Relaxed surfaces of Cd3ZnSe4 (P-43m)

Miller indices refer to the conventional cell with roughly a = 6.0 Å. A slab's termination, or an adsorbate's site, needn't be the most stable one. Unless it was free, the lattice is the bulk crystal's, which may come from another functional.

A (320) slab (21 Cd, 28 Se and 7 Zn atoms), relaxed in r2SCAN+rVV10 with the first 22 atoms held:
56
Lattice="5.984 0 0 0 21.5757 0 0 0 27.6573" pbc="T T F"
Se 1.422 2.925 11.651
Se 4.562 13.589 11.733
Cd 2.992 4.979 12.169
Cd 0 15.767 12.169
Se 4.562 17.945 12.605
Se 1.422 7.033 12.687
Cd 2.992 9.128 12.999
Zn 0 19.916 12.999
Se 1.422 11.223 13.311
Se 4.562 0.312 13.393
Cd 0 2.489 13.829
Cd 2.992 13.277 13.829
Se 4.562 4.667 14.264
Se 1.422 15.331 14.347
Zn 0 6.639 14.658
Cd 2.992 17.426 14.658
Se 1.422 19.522 14.97
Se 4.562 8.61 15.053
Cd 2.992 0 15.488
Cd 0 10.788 15.488
Se 4.562 12.966 15.924
Se 1.422 2.054 16.006
Se 1.041 3.761 7.582
Se 1.313 7.995 8.21
Cd 2.866 2.307 8.355
Cd 2.441 5.747 8.547
Se 1.163 12.061 9.191
Se 4.71 1.052 9.351
Cd 2.563 9.925 9.376
Zn 5.867 3.173 9.73
Se 1.319 16.231 9.914
Se 4.521 5.271 10.038
Cd 2.536 14.006 10.178
Cd 0.025 7.461 10.449
Se 1.162 20.37 10.894
Se 4.579 9.631 10.961
Cd 2.527 18.211 11.015
Zn 0.023 11.639 11.283
Cd 2.93 0.642 11.36
Zn 5.954 15.122 16.308
Cd 3.05 4.102 16.406
Se 1.469 6.237 16.575
Cd 5.499 19.163 16.709
Se 4.371 16.865 16.861
Cd 3.019 8.277 17.215
Zn 5.52 1.708 17.452
Se 1.389 10.351 17.682
Se 4.366 21.238 17.741
Cd 2.86 12.6 17.916
Cd 5.571 5.81 18.298
Se 1.529 14.854 18.258
Se 4.431 3.526 18.564
Zn 5.431 9.899 19.04
Cd 5.844 13.372 19.263
Se 4.388 7.82 19.418
Se 4.238 11.704 20.096

A (310) slab (18 Cd, 24 Se and 6 Zn atoms), relaxed in r2SCAN+rVV10 with the first 24 atoms held:
48
Lattice="5.984 0 0 0 18.9231 0 0 0 28.5723" pbc="T T F"
Se 1.422 0.993 11.827
Cd 0 5.677 11.921
Zn 0 15.138 11.921
Se 1.422 10.361 12.015
Se 4.562 16.937 12.82
Cd 2.992 2.838 12.867
Se 4.562 7.663 12.914
Cd 2.992 12.3 12.867
Se 1.422 14.239 13.719
Cd 0 0 13.813
Zn 0 9.462 13.813
Se 1.422 4.684 13.907
Se 4.562 11.26 14.712
Se 4.562 1.986 14.806
Cd 2.992 6.623 14.759
Cd 2.992 16.085 14.759
Se 1.422 8.562 15.611
Zn 0 3.785 15.705
Cd 0 13.246 15.705
Se 1.422 17.93 15.8
Se 4.562 5.583 16.604
Cd 2.992 0.946 16.652
Cd 2.992 10.408 16.652
Se 4.562 15.233 16.699
Se 1.054 2.823 8.082
Cd 2.896 1.245 8.434
Se 4.727 18.692 9.106
Cd 2.432 4.494 9.572
Se 1.248 6.713 9.806
Zn 5.882 1.738 10.016
Se 1.171 16.164 9.98
Cd 2.996 14.559 10.328
Se 4.524 3.651 10.87
Cd 2.935 17.901 10.968
Se 4.829 13.118 11.057
Cd 2.595 8.229 11.364
Cd 5.561 7.815 17.24
Se 1.647 3.134 17.465
Zn 5.944 17.095 17.606
Se 1.375 12.282 17.738
Cd 5.977 1.516 18.245
Cd 2.881 14.347 18.551
Se 4.338 18.654 18.642
Se 4.3 9.449 18.765
Zn 5.41 11.505 18.93
Se 1.545 16.459 19.435
Cd 5.879 14.769 20.075
Se 4.245 12.98 20.458

A (310) slab (27 Cd, 36 Se and 9 Zn atoms), relaxed in r2SCAN+rVV10 with the first 24 atoms held:
72
Lattice="5.984 0 0 0 18.9231 0 0 0 34.2493" pbc="T T F"
Se 4.562 11.26 14.712
Se 4.562 1.986 14.806
Cd 2.992 6.623 14.759
Cd 2.992 16.085 14.759
Se 1.422 8.562 15.611
Zn 0 3.785 15.705
Cd 0 13.246 15.705
Se 1.422 17.93 15.8
Se 4.562 5.583 16.604
Cd 2.992 0.946 16.652
Cd 2.992 10.408 16.652
Se 4.562 15.233 16.699
Se 1.422 2.886 17.504
Cd 0 7.569 17.598
Zn 0 17.031 17.598
Se 1.422 12.253 17.692
Cd 2.992 4.731 18.544
Cd 2.992 14.192 18.544
Se 4.562 18.829 18.497
Se 4.562 9.556 18.591
Se 1.422 16.132 19.396
Cd 0 1.892 19.49
Zn 0 11.354 19.49
Se 1.422 6.576 19.584
Se 1.03 2.899 8.121
Cd 2.864 1.307 8.48
Se 4.702 18.749 9.124
Cd 2.429 4.56 9.595
Se 1.326 6.826 9.821
Zn 5.854 1.791 10.042
Se 1.144 16.185 10.01
Cd 2.974 14.587 10.357
Se 4.492 3.693 10.92
Se 4.822 13.115 10.986
Cd 2.923 17.913 10.986
Cd 2.584 8.377 11.468
Se 1.421 1.031 11.821
Cd 5.95 5.767 11.813
Se 1.234 10.508 11.848
Zn 0.005 15.078 11.944
Cd 3.043 12.163 12.77
Se 4.547 16.919 12.825
Cd 2.961 2.879 12.942
Se 4.593 7.712 12.946
Se 1.491 14.195 13.71
Zn 0.108 9.591 13.777
Cd 5.977 18.908 13.802
Se 1.354 4.734 13.863
Se 4.488 13.083 20.432
Cd 2.984 17.996 20.443
Se 4.61 3.905 20.499
Cd 3.139 8.351 20.504
Se 1.473 10.383 21.21
Cd 5.937 15.084 21.287
Se 1.413 0.926 21.475
Zn 0.059 5.779 21.458
Cd 2.986 2.908 22.337
Cd 2.951 12.168 22.435
Se 4.554 17.067 22.37
Se 4.466 7.311 22.501
Cd 5.598 9.581 22.816
Se 1.644 5.038 23.233
Zn 5.928 0.035 23.25
Se 1.343 14.119 23.339
Cd 5.954 3.383 23.899
Cd 2.842 16.17 24.185
Se 4.321 1.591 24.288
Se 4.385 11.216 24.424
Zn 5.411 13.323 24.565
Se 1.516 18.282 25.082
Cd 5.84 16.589 25.697
Se 4.219 14.784 26.078

A (110) slab (15 Cd, 20 Se and 5 Zn atoms), relaxed in r2SCAN+rVV10 with the first 16 atoms held:
40
Lattice="5.984 0 0 0 8.4627 0 0 0 33.5263" pbc="T T F"
Zn 0 0 13.642
Se 4.562 2.01 13.642
Cd 0 4.231 13.642
Se 4.562 6.452 13.642
Se 1.422 0 15.653
Cd 2.992 2.116 15.758
Cd 2.992 6.347 15.758
Se 1.422 4.231 15.863
Cd 0 0 17.874
Se 4.562 2.221 17.874
Zn 0 4.231 17.874
Se 4.562 6.242 17.874
Se 1.422 4.231 19.884
Cd 2.992 2.116 19.989
Cd 2.992 6.347 19.989
Se 1.422 0 20.095
Se 1.389 0 7.031
Se 1.14 4.231 7.214
Cd 2.543 2.162 7.809
Cd 2.543 6.301 7.809
Cd 0.021 0 9.266
Zn 5.972 4.231 9.342
Se 4.548 2.211 9.439
Se 4.548 6.252 9.439
Se 1.399 4.231 11.397
Se 1.365 0 11.59
Cd 2.965 2.1 11.562
Cd 2.965 6.362 11.562
Zn 5.961 0 22.075
Se 4.523 2.009 22.146
Cd 5.954 4.231 22.065
Se 4.523 6.454 22.146
Se 1.442 0 24.064
Se 1.417 4.231 24.28
Cd 3.012 2.115 24.356
Cd 3.012 6.348 24.356
Zn 5.547 4.231 25.806
Cd 5.552 0 25.855
Se 4.45 2.238 26.549
Se 4.45 6.225 26.549
